Relaxed surfaces of DyAlB4 (Pbam)

Miller indices refer to the conventional cell with roughly a = 5.9 Å, b = 11.5 Å, c = 3.6 Å. A slab's termination, or an adsorbate's site, needn't be the most stable one. Unless it was free, the lattice is the bulk crystal's, which may come from another functional.

A (041) slab (20 Al, 80 B and 20 Dy atoms), relaxed in r2SCAN:
120
Lattice="5.9452 0 0 0 18.3088 0 0 0 25.4182" pbc="T T F"
B 5.264 4.543 7.944
B 0.06 9.113 7.868
B 4.388 9.092 7.862
B 3.654 13.698 7.944
B 4.529 18.246 7.862
B 2.912 18.268 7.868
Dy 3.714 2.496 8
Al 5.189 6.965 7.964
Dy 5.204 11.65 8
Al 3.729 16.119 7.964
Al 0.812 2.994 8.189
B 2.198 4.72 8.151
Al 2.161 12.149 8.189
B 0.774 13.874 8.151
B 3.775 5.184 8.478
Dy 2.222 7.456 8.452
B 5.143 14.338 8.478
Dy 0.75 16.61 8.452
B 0.686 5.302 8.611
B 2.286 14.456 8.611
B 5.786 0.819 8.672
B 1.669 0.86 8.665
B 1.303 10.014 8.665
B 3.132 9.974 8.672
B 4.252 6.359 9.945
B 4.666 15.514 9.945
B 5.266 1.895 10.013
B 0.158 6.395 9.975
B 3.652 11.049 10.013
B 2.815 15.549 9.975
B 2.167 2.011 10.165
Al 5.151 4.241 10.155
B 0.806 11.165 10.165
Al 3.767 13.395 10.155
Dy 5.197 8.908 10.332
Dy 3.721 18.063 10.332
Al 0.811 0.224 10.732
B 3.759 2.453 10.712
Dy 2.207 4.692 10.743
Al 2.161 9.379 10.732
B 5.158 11.608 10.712
Dy 0.766 13.846 10.743
B 0.673 2.568 10.844
B 2.299 11.722 10.844
B 3.139 7.249 10.97
B 1.261 7.286 11.008
B 1.711 16.44 11.008
B 5.778 16.404 10.97
B 4.226 3.597 12.149
B 4.692 12.751 12.149
B 0.164 3.624 12.183
B 2.809 12.779 12.183
B 3.643 8.292 12.299
B 5.275 17.446 12.299
Al 5.126 1.504 12.394
B 0.801 8.41 12.426
Al 3.791 10.659 12.394
B 2.171 17.564 12.426
Dy 5.18 6.149 12.486
Dy 3.737 15.303 12.486
Dy 2.208 1.956 12.932
Dy 0.765 11.111 12.932
Al 2.154 6.601 13.024
B 5.144 8.849 12.992
Al 0.819 15.755 13.024
B 3.774 18.004 12.992
B 2.303 8.967 13.12
B 0.67 18.122 13.12
B 3.137 4.481 13.235
B 5.781 13.635 13.235
B 1.253 4.508 13.269
B 1.719 13.662 13.269
B 4.234 0.819 14.41
B 0.167 0.855 14.448
B 2.806 10.01 14.448
B 4.684 9.974 14.41
B 3.646 5.537 14.574
B 5.272 14.691 14.574
Dy 5.179 3.413 14.675
B 0.787 5.652 14.706
Al 3.784 7.88 14.686
Dy 3.738 12.567 14.675
B 2.186 14.806 14.706
Al 5.134 17.035 14.686
Dy 0.748 8.351 15.087
Dy 2.224 17.505 15.087
Al 2.178 3.864 15.263
B 5.14 6.094 15.253
Al 0.795 13.018 15.263
B 3.778 15.249 15.253
B 3.13 1.71 15.443
B 2.293 6.21 15.405
B 5.788 10.864 15.443
B 0.679 15.364 15.405
B 1.28 1.745 15.473
B 1.693 10.9 15.473
B 2.813 7.286 16.746
B 0.159 16.44 16.746
B 3.659 2.803 16.807
B 4.642 7.245 16.753
B 5.259 11.958 16.807
B 4.276 16.399 16.753
B 0.802 2.921 16.94
B 2.17 12.075 16.94
Dy 5.195 0.649 16.966
Dy 3.723 9.804 16.966
Al 3.784 5.11 17.229
Al 5.134 14.265 17.229
B 5.171 3.385 17.268
B 3.747 12.54 17.268
Dy 0.741 5.609 17.419
Dy 2.232 14.764 17.419
Al 2.216 1.14 17.455
B 2.291 3.561 17.474
B 5.885 8.146 17.55
Al 0.757 10.295 17.455
B 0.682 12.716 17.474
B 3.033 17.3 17.55
B 1.557 8.168 17.556
B 1.416 17.322 17.556

A (211) slab (20 Al, 80 B and 20 Dy atoms), relaxed in r2SCAN:
120
Lattice="9.2724 0 0 2.7303 11.7425 0 0 0 25.4294" pbc="T T F"
B 7.944 7.468 7.845
B 4.377 1.51 7.91
B 3.705 5.711 7.896
B 8.146 5.865 7.872
Al 5.977 6.36 7.893
B 7.34 11.672 7.879
B 11.995 11.715 7.936
Al 2.355 0.407 7.981
Dy 6.987 1.161 8.03
Dy 10.639 6.959 7.953
B 3.319 8.846 8.12
Al 10.696 9.965 8.129
B 8.975 3.064 8.206
Dy 2.383 3.453 8.385
Dy 6.038 9.286 8.446
B 0.393 1.542 8.493
Al 7.046 4.05 8.55
B 4.038 7.374 8.462
B 9.236 4.7 8.625
B 3.664 10.448 8.585
B 5.034 2.858 8.745
B 4.701 4.583 8.703
B 8.723 8.773 8.662
B 8.412 10.571 8.665
B 1.643 1.169 9.996
B 10.314 5.222 9.968
B 5.591 5.406 9.989
B 5.292 7.136 9.953
B 4.656 11.112 9.965
B 9.372 11.255 10.025
Al 3.289 5.915 10.066
B 9.924 8.438 10.124
B 6.258 2.607 10.239
Al 11.675 11.724 10.159
Dy 7.938 6.549 10.319
Dy 4.283 0.706 10.361
B 10.616 6.928 10.675
Dy 3.314 8.84 10.722
Al 7.956 9.518 10.718
B 6.966 1.087 10.752
Dy 8.928 2.944 10.762
B 10.245 10.002 10.83
Al 4.335 3.625 10.865
B 2.024 4.123 10.927
B 6.582 4.299 10.916
B 2.351 2.399 11.018
B 6.014 8.338 10.985
B 5.695 10.164 10.996
B 2.556 6.7 12.131
B 8.174 0.747 12.193
B 2.863 4.971 12.188
B 11.207 10.658 12.169
B 7.596 4.758 12.275
Al 9.842 5.464 12.294
B 6.647 10.811 12.321
B 7.195 8 12.403
Al 8.965 11.297 12.408
Dy 1.555 0.25 12.514
B 3.54 2.175 12.463
Dy 5.223 6.136 12.482
Dy 6.212 2.505 12.948
Dy 9.881 8.39 12.916
B 4.241 0.641 13.027
B 7.895 6.466 12.967
Al 5.201 9.085 13.022
Al 1.594 3.176 13.135
B 7.519 9.572 13.109
B 8.572 3.669 13.242
B 3.84 3.882 13.154
B 3.262 7.893 13.236
B 8.879 1.94 13.298
B 2.959 9.724 13.261
B 5.422 0.303 14.444
B 9.085 6.242 14.411
B 8.471 10.219 14.433
B 4.853 4.341 14.513
B 9.412 4.518 14.502
Al 7.1 5.016 14.564
B 3.921 10.38 14.6
Dy 2.507 5.696 14.667
B 4.469 7.553 14.678
Al 6.21 10.865 14.711
Dy 10.852 11.543 14.708
B 0.82 1.712 14.755
Dy 3.498 2.091 15.111
Dy 7.153 7.934 15.069
B 5.177 6.033 15.19
B 1.512 0.202 15.305
Al 2.491 8.659 15.27
Al 8.146 2.725 15.364
B 5.845 3.234 15.44
B 9.792 7.472 15.434
B 4.794 9.128 15.404
B 6.143 1.505 15.476
B 1.122 3.418 15.461
B 9.51 9.271 15.465
B 6.735 4.057 16.726
B 6.402 5.783 16.684
B 2.199 3.94 16.804
B 5.754 9.812 16.764
B 10.502 9.935 16.845
B 5.443 11.609 16.767
Al 4.39 4.59 16.88
B 1.77 7.098 16.936
B 7.398 1.266 16.967
Dy 9.053 5.187 17.044
Dy 8.128 11.097 16.983
B 2.46 5.576 17.223
Al 3.47 10.418 17.3
B 10.846 11.537 17.309
Dy 4.448 7.479 17.399
Al 9.08 8.234 17.449
Dy 0.796 1.682 17.476
Al 5.458 2.281 17.536
B 7.73 2.929 17.533
B 7.058 7.13 17.519
B 2.171 8.668 17.493
B 3.491 1.172 17.585
B 3.29 2.775 17.557
B 6.826 8.711 17.551

A (001) slab (12 Al, 48 B and 12 Dy atoms), relaxed in r2SCAN with the first 24 atoms held:
72
Lattice="5.9452 0 0 0 11.5187 0 0 0 24.2346" pbc="T T F"
B 5.149 0.355 11.228
B 2.299 0.538 11.228
B 2.814 2.215 11.228
B 4.692 2.156 11.228
B 5.787 3.544 11.228
B 1.719 3.603 11.228
B 5.272 5.221 11.228
B 2.177 5.404 11.228
B 3.768 6.115 11.228
B 0.673 6.298 11.228
B 4.226 7.916 11.228
B 0.158 7.975 11.228
B 3.131 9.303 11.228
B 1.254 9.363 11.228
B 3.646 10.981 11.228
B 0.796 11.163 11.228
Al 3.789 1.034 13.007
Dy 0.764 1.73 13.007
Dy 3.737 4.03 13.007
Al 0.816 4.725 13.007
Al 5.129 6.793 13.007
Dy 2.208 7.489 13.007
Dy 5.181 9.789 13.007
Al 2.156 10.485 13.007
B 5.15 0.369 7.825
B 2.302 0.533 7.79
B 4.69 2.149 7.797
B 2.815 2.213 7.813
B 5.788 3.546 7.813
B 1.718 3.611 7.797
B 5.274 5.226 7.79
B 2.177 5.391 7.825
B 3.768 6.128 7.825
B 0.671 6.292 7.79
B 4.228 7.908 7.797
B 0.157 7.973 7.813
B 3.13 9.305 7.813
B 1.255 9.37 7.797
B 3.644 10.986 7.79
B 0.795 11.15 7.825
Dy 0.763 1.734 9.349
Dy 3.735 4.026 9.349
Dy 2.21 7.493 9.349
Dy 5.182 9.785 9.349
Al 3.785 1.033 9.446
Al 0.812 4.727 9.446
Al 5.133 6.792 9.446
Al 2.16 10.486 9.446
B 5.152 0.359 14.795
B 2.292 0.541 14.777
B 2.809 2.219 14.796
B 4.699 2.169 14.787
B 5.782 3.54 14.796
B 1.726 3.59 14.787
B 5.264 5.218 14.777
B 2.18 5.401 14.795
B 3.765 6.118 14.795
B 0.681 6.301 14.777
B 4.219 7.928 14.787
B 0.163 7.979 14.796
B 1.247 9.35 14.787
B 3.136 9.299 14.796
B 3.653 10.978 14.777
B 0.793 11.16 14.795
Dy 0.77 1.728 16.529
Dy 3.742 4.031 16.529
Dy 2.203 7.487 16.529
Dy 5.175 9.791 16.529
Al 3.797 1.043 16.569
Al 0.824 4.717 16.569
Al 5.121 6.802 16.569
Al 2.148 10.476 16.569

A (011) slab (12 Al, 48 B and 12 Dy atoms), relaxed in r2SCAN:
72
Lattice="5.9452 0 0 0 12.0557 0 0 0 25.1461" pbc="T T F"
B 1.888 9.478 7.755
Dy 3.722 2.689 7.928
B 3.103 8.374 7.959
Al 0.817 3.333 8.102
B 3.573 9.955 8.249
B 0.675 10.405 8.276
B 5.048 10.899 8.508
B 2.215 11.104 8.502
Al 5.146 5.362 8.68
Dy 2.253 6.113 8.803
B 4.622 0.516 9.01
B 2.814 0.584 9.04
B 5.748 1.796 9.39
Dy 5.167 8.353 9.391
B 1.723 1.855 9.471
B 5.259 3.396 9.932
Al 2.176 8.932 9.858
B 2.167 3.58 9.955
B 3.755 4.268 10.136
B 0.67 4.439 10.221
Al 3.774 10.991 10.33
Dy 0.742 11.661 10.509
B 4.218 5.995 10.665
B 0.162 6.051 10.66
B 3.146 7.287 11.091
B 1.243 7.353 11.053
Dy 3.703 1.768 11.244
Al 0.813 2.417 11.444
B 3.658 8.896 11.574
B 0.783 9.094 11.603
B 5.141 9.768 11.797
B 2.289 9.951 11.863
Al 5.12 4.407 12.052
Dy 2.213 5.072 12.241
B 4.678 11.493 12.349
B 2.799 11.549 12.371
B 1.705 0.816 12.797
B 5.772 0.759 12.775
Dy 5.186 7.237 12.905
Al 2.147 7.902 13.094
B 5.261 2.358 13.283
B 2.169 2.54 13.349
B 3.755 3.214 13.543
B 0.685 3.413 13.572
Al 3.785 9.892 13.702
Dy 0.731 10.541 13.902
B 0.173 5.022 14.055
B 4.216 4.956 14.093
B 1.245 6.314 14.481
B 3.134 6.257 14.487
Dy 3.714 0.648 14.637
Al 0.801 1.318 14.816
B 3.643 7.869 14.925
B 0.782 8.04 15.01
B 5.139 8.728 15.191
B 2.286 8.913 15.214
Al 5.148 3.376 15.288
B 4.695 10.454 15.675
Dy 2.194 3.956 15.755
B 2.775 10.512 15.756
B 5.786 11.724 16.106
B 1.649 11.793 16.136
Dy 5.225 6.195 16.343
Al 2.174 6.947 16.466
B 5.188 1.205 16.644
B 2.075 1.41 16.638
B 3.648 1.904 16.871
B 0.6 2.354 16.897
Al 3.789 8.976 17.044
B 0.131 3.935 17.187
Dy 0.749 9.62 17.218
B 4.861 2.831 17.391
